Relaxed point defects in YCu3O4 (Pm-3n)

Each is one defect in a periodic cell, named by the atoms that it adds and removes. Nearby atoms may have rearranged, and its site needn't be the most stable one. Unless it was free, the lattice is the bulk crystal's, which may come from another functional.

One O vacancy (Cu48O63Y16, net moment 1.3 μB), relaxed in r2SCAN:
127
Lattice="0.0044 0.0044 -11.19 -11.19 0.0044 0.0044 -0.0044 11.19 -0.0044" pbc="T T T"
Cu -8.395 4.149 -11.171
Y -5.61 5.614 -11.181
Y -0.021 5.57 -11.158
Cu -8.401 7.009 -11.173
Cu -2.804 7.011 -11.183
Cu -8.414 9.854 -11.188
Cu -8.469 1.4 -11.108
O -7.111 1.449 -9.802
O -4.186 1.419 -9.806
O -1.276 1.414 -9.841
Cu -11.108 2.725 -9.794
Cu -5.618 2.818 -9.808
O -4.224 4.225 -9.794
O -7.007 4.255 -9.781
O -1.475 4.278 -9.793
O -9.806 7.008 -9.775
O -7.007 7.041 -9.797
O -4.216 7.022 -9.79
O -1.408 7.03 -9.791
Cu -5.62 8.431 -9.786
Cu -0.012 8.427 -9.772
O -7.03 9.832 -9.792
O -4.235 9.818 -9.786
O -1.45 9.805 -9.811
O -9.841 9.918 -9.78
O -9.802 4.084 -9.745
Cu -9.794 0.087 -8.469
Cu -7.045 0.023 -8.395
Cu -4.185 0.021 -8.401
Cu -1.34 0.007 -8.414
Y -2.769 2.829 -8.426
Cu -9.808 5.576 -8.376
Cu -7.003 5.641 -8.387
Cu -4.2 5.614 -8.396
Cu -1.422 5.619 -8.392
Y -8.426 8.425 -8.366
Y -2.811 8.414 -8.399
Y -8.317 2.878 -8.317
O -9.745 1.392 -7.111
O -6.94 1.414 -7.007
O -4.154 1.398 -7.007
O -1.362 1.402 -7.03
Cu -11.171 2.799 -7.045
Cu -5.554 2.807 -7.003
O -6.974 4.22 -6.974
O -4.172 4.202 -7.003
O -1.381 4.203 -7.001
O -9.794 6.97 -6.97
O -7.003 7.022 -6.993
O -4.198 6.995 -6.989
O -1.397 6.993 -6.999
Cu -5.603 8.406 -6.999
Cu -0.008 8.372 -6.972
O -7.001 9.814 -6.991
O -4.2 9.798 -6.998
O -1.394 9.792 -7.012
O -9.781 4.187 -6.94
O -9.793 9.72 -6.917
Y -5.58 0.013 -5.61
Cu -8.376 1.386 -5.618
Cu -2.764 1.408 -5.62
Cu -8.387 4.191 -5.554
Cu -2.788 4.196 -5.603
Y -11.181 5.585 -5.58
Y -5.588 5.606 -5.588
Cu -8.396 6.994 -5.58
Cu -2.793 7.001 -5.595
Cu -8.392 9.772 -5.575
Cu -2.796 9.793 -5.61
Y -11.158 11.174 -5.624
O -9.775 1.389 -4.186
O -6.97 1.401 -4.224
O -4.172 1.404 -4.216
O -1.376 1.409 -4.235
Cu -11.173 2.793 -4.185
Cu -5.58 2.798 -4.2
O -9.797 4.188 -4.154
O -6.993 4.191 -4.172
O -4.2 4.205 -4.198
O -1.397 4.196 -4.2
O -9.79 6.979 -4.172
O -6.989 6.997 -4.2
O -4.197 6.998 -4.197
O -1.397 7 -4.195
Cu -11.183 8.391 -4.183
Cu -5.595 8.401 -4.193
O -9.791 9.787 -4.164
O -6.999 9.797 -4.202
O -4.195 9.798 -4.194
O -1.394 9.792 -4.229
Cu -4.183 0.012 -2.804
Y -8.366 2.769 -2.769
Y -2.781 2.795 -2.811
Cu -9.786 5.574 -2.764
Cu -6.999 5.592 -2.788
Cu -4.193 5.6 -2.793
Cu -1.401 5.585 -2.796
Y -8.399 8.384 -2.781
Y -2.808 8.387 -2.808
Cu -9.772 11.182 -2.767
Cu -6.972 11.187 -2.823
Cu -1.405 11.182 -2.846
O -6.917 1.401 -1.475
O -4.164 1.403 -1.408
O -1.39 1.384 -1.45
Cu -5.575 2.803 -1.422
O -9.792 4.164 -1.362
O -6.991 4.193 -1.381
O -4.202 4.195 -1.397
O -1.403 4.183 -1.394
O -9.786 6.959 -1.376
O -6.998 6.994 -1.397
O -4.194 7 -1.397
O -1.402 6.965 -1.394
Cu -0.012 8.348 -1.405
Cu -5.61 8.399 -1.401
O -9.811 9.745 -1.39
O -7.012 9.801 -1.403
O -4.229 9.8 -1.402
O -1.424 9.771 -1.424
O -9.78 1.353 -1.276
Cu -11.188 2.78 -1.34
Y -0.082 11.113 -0.082
Y -5.624 0.036 -0.021
Cu -2.767 1.422 -0.012
Cu -2.823 4.222 -0.008
Cu -2.846 9.789 -0.012

One interstitial O atom (Cu24O33Y8, net moment 0.5 μB), relaxed in r2SCAN with the lattice free:
65
Lattice="0.0015 5.5901 -5.674 5.6349 -5.5652 0.0229 0.0045 -22.2566 0.1018" pbc="T T T"
Y 0.005 -5.556 -5.586
Cu 2.834 -12.556 -5.467
O 1.357 -15.228 -4.405
O 4.284 -15.175 -4.424
O 1.24 -18.085 -4.26
Cu 0.037 -13.888 -4.284
Cu 5.576 -2.787 -4.282
O 1.377 -1.363 -4.262
O 4.144 -1.373 -4.271
O 1.384 1.419 -4.306
O 4.238 -20.826 -4.242
O 4.363 -18.092 -4.245
O 1.428 -9.769 -4.156
O 4.239 -9.741 -4.154
Cu 0.042 -8.319 -4.208
Cu 5.63 -8.337 -4.196
O 1.447 -6.962 -4.176
O 4.216 -6.953 -4.232
O 1.42 -4.156 -4.219
O 4.214 -4.169 -4.247
O 1.471 -12.544 -4.082
O 4.272 -12.496 -4.127
Cu 1.395 0.051 -2.895
Cu 4.149 -22.195 -2.817
Cu 0.981 -16.684 -2.787
O 2.816 -16.689 -2.768
Y 2.83 -14.36 -2.798
Y 2.833 -8.375 -2.812
Cu 1.428 -5.553 -2.801
Cu 4.2 -5.568 -2.837
Y 2.795 -2.746 -2.826
Y 2.803 -19.018 -2.738
Cu 4.651 -16.694 -2.749
Cu 1.484 -11.182 -2.719
Cu 4.233 -11.172 -2.743
O 4.161 -20.834 -1.454
O 4.181 -4.159 -1.462
O 1.389 -1.38 -1.484
O 4.205 -23.609 -1.38
O 1.36 -20.882 -1.409
O 4.251 -9.758 -1.375
O 1.484 -9.748 -1.367
Cu 0.052 -8.334 -1.356
Cu 5.633 -8.349 -1.419
O 1.414 -6.952 -1.39
O 4.208 -6.965 -1.419
O 1.412 -4.168 -1.405
Cu 5.59 -25.059 -1.327
Cu 5.595 -19.49 -1.252
O 1.27 -15.285 -1.291
O 4.392 -15.293 -1.276
O 1.395 -12.552 -1.294
O 4.244 -12.54 -1.331
O 1.349 -18.202 -1.112
O 4.275 -18.149 -1.131
Cu 2.799 -20.821 -0.069
Y 5.623 -5.565 -0.051
Cu 2.823 -12.578 0.033
Y 5.631 -11.138 0.03
Cu 2.833 -9.747 0.038
Cu 2.794 -6.965 -0.002
Cu 2.803 -4.133 0.004
Cu 2.805 -23.633 0.075
Y 5.633 -22.266 0.08
Cu 2.826 -15.335 0.063
